Relaxed structures from a DFT study of interstitial C near the interface of SiO2 on 4H-SiC(1-100)

They can include metastable forms and reference structures, such as a clean host or a free molecule. Learned potentials proposed many of the starting structures, and made any amorphous part.

A periodic cell (C161H8O138Si224, charge +1, net moment 1 μB), relaxed in HSE06:
531
Lattice="12.3112 10.0772 0 -12.3112 10.0772 0 -0.1149 0.7693 25.09" pbc="T T T"
Si -4.688 5.17 0.19
Si 4.532 5.281 0.177
C -4.545 7.075 0.204
C 7.769 7.073 0.206
C -7.7 7.194 0.162
C 1.494 7.186 0.246
C 4.612 7.194 0.161
H -9.268 10.027 0.184
H 3.039 10.031 0.183
Si -4.683 15.246 0.196
Si 4.528 15.358 0.181
Si -1.569 5.148 0.347
Si 1.482 5.296 0.314
Si 1.481 15.371 0.326
C 1.494 17.26 0.251
C -1.568 7.04 0.37
Si -1.562 15.221 0.37
C -1.566 17.113 0.377
Si 3.03 2.786 1.123
C -3.161 4.543 1.133
Si -9.25 7.762 1.136
Si -6.142 7.772 1.06
Si 3.061 7.764 1.132
Si 6.17 7.773 1.057
Si -6.211 12.771 1.15
Si 6.098 12.772 1.146
Si 3.029 12.865 1.129
C -3.159 14.62 1.148
C -6.233 14.656 1.061
C 6.075 14.656 1.059
Si -0.018 2.648 1.156
Si -3.125 2.698 1.233
C -0.016 4.535 1.16
C 3.039 4.679 1.186
Si -3.096 7.76 1.204
Si -0.03 7.763 1.184
Si 9.218 7.757 1.206
C -9.263 9.63 1.208
C -0.074 9.641 1.206
C 3.047 9.632 1.206
C -6.139 9.657 1.174
C -3.117 9.656 1.196
C 6.171 9.656 1.171
C 9.195 9.653 1.193
Si -0.014 12.728 1.172
Si -3.125 12.775 1.245
C -0.009 14.613 1.189
C 3.037 14.757 1.194
Si -0.027 17.835 1.191
C -0.075 19.714 1.204
C 1.528 2.085 2.025
Si -10.811 10.269 2.043
Si -7.714 10.281 2.028
Si 1.503 10.274 2.047
Si 4.596 10.284 2.026
C -7.758 12.181 2.011
C 1.532 12.166 2.039
C 4.553 12.181 2.01
C -1.566 2.081 2.076
Si -4.644 10.269 2.101
Si -1.586 10.265 2.106
Si 7.668 10.27 2.096
Si 10.726 10.263 2.102
C -4.678 12.166 2.085
C -1.566 12.159 2.086
C 7.635 12.165 2.074
Si -6.2 5.219 2.876
Si -3.134 5.215 2.914
Si -0.042 5.202 2.923
Si 6.113 5.221 2.876
Si 3.045 5.254 2.943
C -6.159 7.118 2.859
C -0.027 7.103 2.942
C 3.057 7.141 2.923
C 6.154 7.119 2.858
Si -3.129 15.291 2.927
C 3.057 17.216 2.926
C -3.103 7.111 2.954
Si -0.026 15.278 2.956
Si 3.047 15.329 2.954
C -3.099 17.186 2.957
C -0.023 17.177 2.951
Si -1.571 2.705 3.832
Si 1.506 2.703 3.799
C -4.667 4.597 3.802
C -1.588 4.593 3.81
C 1.492 4.593 3.8
C 4.59 4.604 3.809
Si -4.646 7.737 3.814
Si -1.563 7.734 3.836
Si 7.67 7.741 3.809
Si -7.703 7.751 3.785
Si 1.512 7.752 3.817
Si 4.608 7.759 3.778
C -10.813 9.631 3.823
C -7.712 9.641 3.81
C 1.502 9.638 3.826
C 4.599 9.645 3.808
Si -7.741 12.788 3.799
Si -4.66 12.785 3.841
Si -1.568 12.782 3.844
Si 1.516 12.784 3.82
Si 4.572 12.791 3.798
Si 7.653 12.788 3.829
C -4.67 14.674 3.816
C -1.583 14.669 3.826
C 1.514 14.673 3.847
C 4.587 14.68 3.808
Si -1.559 17.81 3.84
Si 1.515 17.821 3.826
C -4.642 9.627 3.856
C -1.574 9.623 3.862
C 7.671 9.628 3.852
C 10.737 9.621 3.859
Si -0.03 0.182 4.721
C -0.03 2.081 4.707
Si -9.266 10.252 4.69
Si -6.186 10.266 4.712
Si -3.106 10.261 4.739
Si -0.029 10.263 4.724
Si 3.051 10.265 4.698
Si 6.127 10.28 4.701
Si 9.206 10.262 4.735
C -9.275 12.148 4.682
C -6.203 12.168 4.708
C -3.112 12.16 4.728
C -0.027 12.159 4.715
C 3.047 12.159 4.703
C 6.113 12.167 4.689
C 9.201 12.159 4.718
Si 1.461 5.229 5.546
Si -4.654 5.226 5.582
Si -1.586 5.227 5.586
Si 4.582 5.243 5.575
C -7.71 7.121 5.573
C -4.641 7.116 5.59
C -1.566 7.117 5.61
C 1.509 7.122 5.6
C 4.607 7.136 5.574
C 7.675 7.125 5.59
Si -4.647 15.312 5.587
Si -1.57 15.303 5.6
Si 1.508 15.299 5.617
Si 4.59 15.302 5.582
C -1.561 17.193 5.614
C 1.511 17.192 5.609
C 2.996 4.584 6.379
Si 6.149 7.791 6.447
Si -9.292 12.763 6.439
Si -0.043 2.705 6.476
C -3.111 4.597 6.479
C -0.055 4.597 6.484
Si -6.173 7.735 6.47
Si -3.104 7.745 6.489
Si -0.033 7.745 6.497
Si 3.062 7.75 6.467
C -9.273 9.614 6.471
C -6.174 9.621 6.48
C -3.099 9.635 6.509
C -0.029 9.631 6.499
C 3.049 9.632 6.48
C 9.215 9.635 6.506
C 6.135 9.66 6.472
Si -6.192 12.783 6.478
Si -3.102 12.785 6.498
Si -0.034 12.782 6.485
Si 3.044 12.781 6.472
Si 6.124 12.783 6.458
Si 9.208 12.786 6.488
C -6.204 14.688 6.51
C -3.106 14.678 6.495
C -0.04 14.67 6.501
C 3.055 14.671 6.496
C 6.12 14.67 6.465
Si -3.094 17.826 6.492
Si -0.027 17.815 6.503
Si 3.057 17.805 6.479
C -0.031 19.704 6.498
Si -7.728 10.213 7.331
C -7.743 12.104 7.291
C 4.589 12.154 7.329
C -1.563 2.089 7.395
C 1.491 2.071 7.355
Si -10.807 10.247 7.374
Si -4.641 10.263 7.374
Si -1.559 10.267 7.396
Si 1.508 10.262 7.374
Si 4.591 10.261 7.356
Si 7.678 10.277 7.37
Si 10.753 10.267 7.396
C -4.655 12.163 7.364
C -1.562 12.166 7.399
C 1.498 12.155 7.359
C 7.665 12.164 7.353
Si 2.851 5.227 8.095
C -6.163 7.116 8.243
C 6.203 7.214 8.221
Si 6.123 15.3 8.232
Si -5.983 15.459 8.2
Si -3.114 5.231 8.257
Si -0.092 5.225 8.27
C -3.099 7.124 8.266
C -0.034 7.116 8.285
C 3.072 7.087 8.256
Si -3.047 15.313 8.274
Si -0.031 15.297 8.282
Si 3.062 15.295 8.281
C -3.08 17.205 8.273
C -0.031 17.187 8.287
C 3.068 17.19 8.27
C 4.177 4.256 8.909
Si 1.459 2.671 9.126
C -4.657 4.597 9.094
C 1.441 4.572 9.139
Si -7.684 7.723 9.143
Si -4.634 7.748 9.15
C -7.718 9.617 9.124
C -4.631 9.639 9.146
C 4.6 9.6 9.126
Si -7.813 12.522 9.073
Si -4.652 12.792 9.126
Si 1.493 12.771 9.126
Si 4.596 12.783 9.079
Si 7.664 12.788 9.12
C -4.585 14.685 9.136
Si -1.567 2.713 9.182
C -1.601 4.605 9.207
Si -1.579 7.75 9.181
Si 1.518 7.741 9.15
Si 4.644 7.71 9.154
Si 7.719 7.792 9.162
C -10.821 9.604 9.152
C -1.55 9.638 9.174
C 1.509 9.623 9.153
C 10.761 9.639 9.177
C 7.698 9.66 9.15
Si -1.552 12.786 9.187
C -1.552 14.678 9.22
C 1.502 14.661 9.151
C 4.613 14.67 9.167
Si -1.562 17.828 9.188
Si 1.515 17.801 9.152
C 5.087 4.973 9.52
C 3.058 12.119 9.91
Si -9.279 10.161 10.033
Si 3.066 10.224 10.01
Si -6.177 10.259 10.004
Si -3.089 10.273 10.045
Si 6.136 10.271 9.994
C -9.329 12.033 9.953
C 6.111 12.15 9.955
C -6.226 12.172 9.976
C -3.119 12.158 10.018
C 9.197 12.166 10.022
C -0.029 2.09 10.107
Si -0.017 10.266 10.085
Si 9.23 10.289 10.052
C -0.009 12.169 10.107
Si -0.023 20.339 10.088
Si -4.655 5.235 10.84
Si 1.513 5.242 10.909
C -7.636 7.11 10.928
C -4.622 7.134 10.931
C 1.538 7.128 10.927
C 7.697 7.152 10.943
Si -4.617 15.328 10.901
Si 1.496 15.305 10.919
C 1.528 17.196 10.933
Si -1.586 5.258 11.012
C -1.59 7.149 10.986
C 4.69 7.163 10.992
Si -1.563 15.332 11.026
Si 4.658 15.293 10.978
C -1.586 17.228 10.995
Si 4.785 5.313 11.309
Si -9.261 12.762 11.622
Si 3.045 12.774 11.607
C 3.081 4.587 11.746
Si 6.077 12.756 11.709
C 3.046 14.66 11.74
C -3.181 4.571 11.781
Si 3.108 7.717 11.796
Si -6.126 7.799 11.829
Si -0.023 7.759 11.803
C -9.229 9.545 11.812
C 3.08 9.579 11.799
C -6.165 9.677 11.761
C -3.077 9.69 11.83
C 6.159 9.707 11.767
C 9.237 9.706 11.84
Si -6.229 12.765 11.757
Si -3.081 12.755 11.789
Si 9.22 12.772 11.792
C -3.143 14.637 11.812
C 6.217 14.628 11.849
Si -0.016 17.835 11.814
Si 3.12 17.756 11.782
Si -0.004 2.751 11.921
C -0.023 4.648 11.913
Si -3.129 7.816 11.869
Si 6.214 7.853 11.856
C -0.008 9.621 11.881
Si -0.001 12.826 11.924
C -0.025 14.721 11.931
Si -3.114 17.909 11.88
C -0.006 19.702 11.887
C -5.999 14.634 12.016
C -7.788 12.165 12.606
C -4.678 12.187 12.645
C 4.524 12.173 12.586
C 7.617 12.211 12.635
C -1.564 2.094 12.712
C 1.625 2.055 12.659
Si -10.733 10.22 12.699
Si 1.574 10.228 12.693
Si -7.709 10.269 12.658
Si -4.644 10.321 12.664
Si 4.602 10.291 12.652
Si 7.671 10.349 12.678
C 1.624 12.129 12.651
C -1.561 12.156 12.709
Si -1.538 10.285 12.791
Si 10.777 10.299 12.795
O -3.611 4.951 13.13
O 3.274 6.906 13.232
O -3.494 14.97 13.198
O 3.297 16.988 13.23
O -0.066 7.094 13.3
O -0.063 17.173 13.31
Si 2.997 15.402 13.448
Si 2.966 5.322 13.474
O -5.915 7.503 13.454
O 6.408 7.521 13.476
O -3.332 7.566 13.498
Si 7.161 14.532 13.515
O -3.326 17.643 13.505
Si 0.069 5.5 13.61
Si -5.019 14.475 13.624
Si 0.093 15.579 13.623
H -1.632 2.484 13.737
H -1.635 12.547 13.733
O 2.122 2.534 13.941
O 2.129 12.606 13.929
O -4.904 12.854 13.921
O 7.325 12.922 13.87
H -7.666 9.821 14.062
H 4.643 9.829 14.054
Si -8.55 12.852 14.14
Si 3.769 12.854 14.122
O 1.544 5.232 14.201
O -10.571 9.731 14.23
O -4.691 9.722 14.177
O 1.737 9.713 14.218
O 7.637 9.736 14.189
O 1.575 15.321 14.192
O 4.002 4.404 14.33
Si -4.645 8.096 14.331
Si 7.684 8.111 14.349
O 4.012 14.475 14.318
O -1.482 9.827 14.361
O 10.838 9.837 14.364
O -5.675 5.126 14.848
O -0.936 5.086 14.798
O -0.908 15.161 14.812
O -5.561 15.163 14.941
O -8.111 12.163 15.501
O 4.197 12.16 15.486
O 2.795 7.742 15.743
Si 1.767 9.004 15.668
O 2.809 17.831 15.744
Si 1.776 19.087 15.674
O -4.65 7.826 15.922
O 7.684 7.83 15.938
Si -1.121 9.416 15.894
Si -1.105 19.503 15.893
O 0.242 8.531 15.956
O 0.251 18.61 15.958
Si -0.971 4.686 16.37
O 5.075 6.408 16.426
Si -0.982 14.753 16.376
Si -6.19 15.246 16.428
Si 6.111 15.243 16.375
O -1.284 3.102 16.457
O -7.225 6.42 16.459
O -1.293 13.168 16.457
O -2.351 8.678 16.6
O -2.336 18.775 16.605
O 2.295 10.099 16.747
Si -8.312 7.536 16.838
Si 3.996 7.529 16.826
O -10.014 10.104 16.758
O -0.796 10.697 16.799
O 11.539 10.71 16.79
Si -8.107 12.919 16.936
Si 4.198 12.919 16.919
O -6.817 13.861 16.971
O 5.481 13.872 16.951
O 2.965 3.861 17.106
O 0.46 4.935 17.124
O -2.176 5.453 17.098
O -7.675 9.033 17.101
O 4.634 9.026 17.079
O 2.949 13.928 17.1
O -2.218 15.51 17.069
O -4.876 5.263 17.241
Si -3.801 8.356 17.238
O 0.436 15.002 17.155
Si 8.535 8.365 17.253
O -4.936 15.398 17.383
Si -0.603 2.044 17.474
Si -0.615 12.111 17.477
O 0.943 2.438 17.716
Si 3.605 10.149 17.713
Si -8.71 10.152 17.731
O 0.933 12.5 17.716
Si 1.538 3.938 17.84
Si 1.528 14.001 17.845
O -8.122 11.65 17.943
O 4.19 11.647 17.925
Si -3.512 5.532 18.008
O -4.526 9.641 17.964
O 7.791 9.642 17.972
Si -3.506 15.623 18.043
O 3.278 7.104 18.217
O 3.262 17.191 18.22
O -3.639 7.14 18.331
O -3.582 17.238 18.353
O -1.268 2.142 18.932
O -1.275 12.22 18.938
O -3.435 4.369 19.15
O -9.114 9.6 19.198
O 3.207 9.595 19.182
O -3.397 14.45 19.173
O 1.806 4.349 19.375
O 1.808 14.407 19.38
Si -4.295 10.211 19.502
Si 8.016 10.212 19.51
Si -8.974 8.022 19.562
Si 3.344 8.019 19.555
O -2.726 9.795 19.635
O 9.586 9.801 19.645
O -4.421 11.872 19.783
O 7.884 11.87 19.789
O -7.497 7.777 20.156
O 4.816 7.774 20.16
Si -3.75 13.331 20.326
Si 8.552 13.335 20.317
O -0.616 8.172 20.358
O -0.61 18.256 20.364
Si -1.031 2.174 20.534
O 2.083 7.626 20.456
O -5.306 9.324 20.467
O 7.007 9.32 20.472
Si -1.032 12.245 20.539
O 2.084 17.699 20.468
Si -1.641 9.384 20.754
Si -1.637 19.465 20.761
Si 1.207 4.352 20.874
Si 1.204 14.423 20.877
O 0.196 3.1 21.013
O 0.192 13.172 21.021
O -2.408 2.807 21.091
O 0.401 5.753 21.063
Si 0.617 7.359 21.07
Si -6.206 8.079 21.07
Si 6.108 8.075 21.075
O -0.779 10.728 21.053
O 11.529 10.737 21.058
O -2.409 12.868 21.108
O 0.398 15.826 21.057
Si 0.616 17.432 21.075
O -5.383 6.689 21.251
O 6.933 6.686 21.257
O -4.53 14.265 21.44
O 7.779 14.269 21.436
O 2.437 4.152 21.946
O -2.632 8.981 21.957
O 9.685 8.976 21.962
O 2.429 14.229 21.954
Si -4.518 5.655 22.166
Si -4.514 15.728 22.171
O -3.081 6.435 22.359
O -3.075 16.505 22.364
O -6.824 8.363 22.531
O 5.489 8.358 22.534
O 0.634 7.909 22.577
O 0.633 17.973 22.584
Si -2.94 7.896 23.076
O -9.375 8.979 23.137
O 2.938 8.983 23.135
Si -2.933 17.967 23.081
Si 2.747 4.513 23.492
Si 2.738 14.589 23.5
Si -7.836 8.939 23.623
Si 4.476 8.939 23.622
O -5.003 5.475 23.717
Si 1.408 8.801 23.654
O -11.549 10.3 23.7
O 0.764 10.309 23.703
O -4.996 15.548 23.724
Si 1.408 18.87 23.657
O 4.097 5.42 23.761
O -7.343 10.5 23.759
O 4.968 10.501 23.756
O 4.086 15.5 23.765
O 1.465 5.426 23.909
O -4.309 8.244 23.924
O 8.008 8.24 23.927
O 10.49 10.942 23.91
O -4.663 10.982 23.881
O -1.819 10.953 23.914
O 7.647 10.978 23.878
O 1.454 15.497 23.922
H -1.644 5.505 24.026
O -1.666 8.121 24.058
H -1.631 15.569 24.051
O -1.66 18.187 24.065
Si -0.333 1.033 24.575
O 2.861 3.268 24.57
Si -0.331 11.119 24.58
Si -6.137 11.199 24.57
Si 6.173 11.199 24.568
Si -3.242 11.289 24.62
Si 9.069 11.284 24.616
O 2.857 13.345 24.576
O -0.098 2.65 24.773
O -0.095 12.735 24.786
O -6.348 12.806 24.765
O 5.961 12.805 24.761
O -3.233 12.908 24.836
O 9.081 12.904 24.826
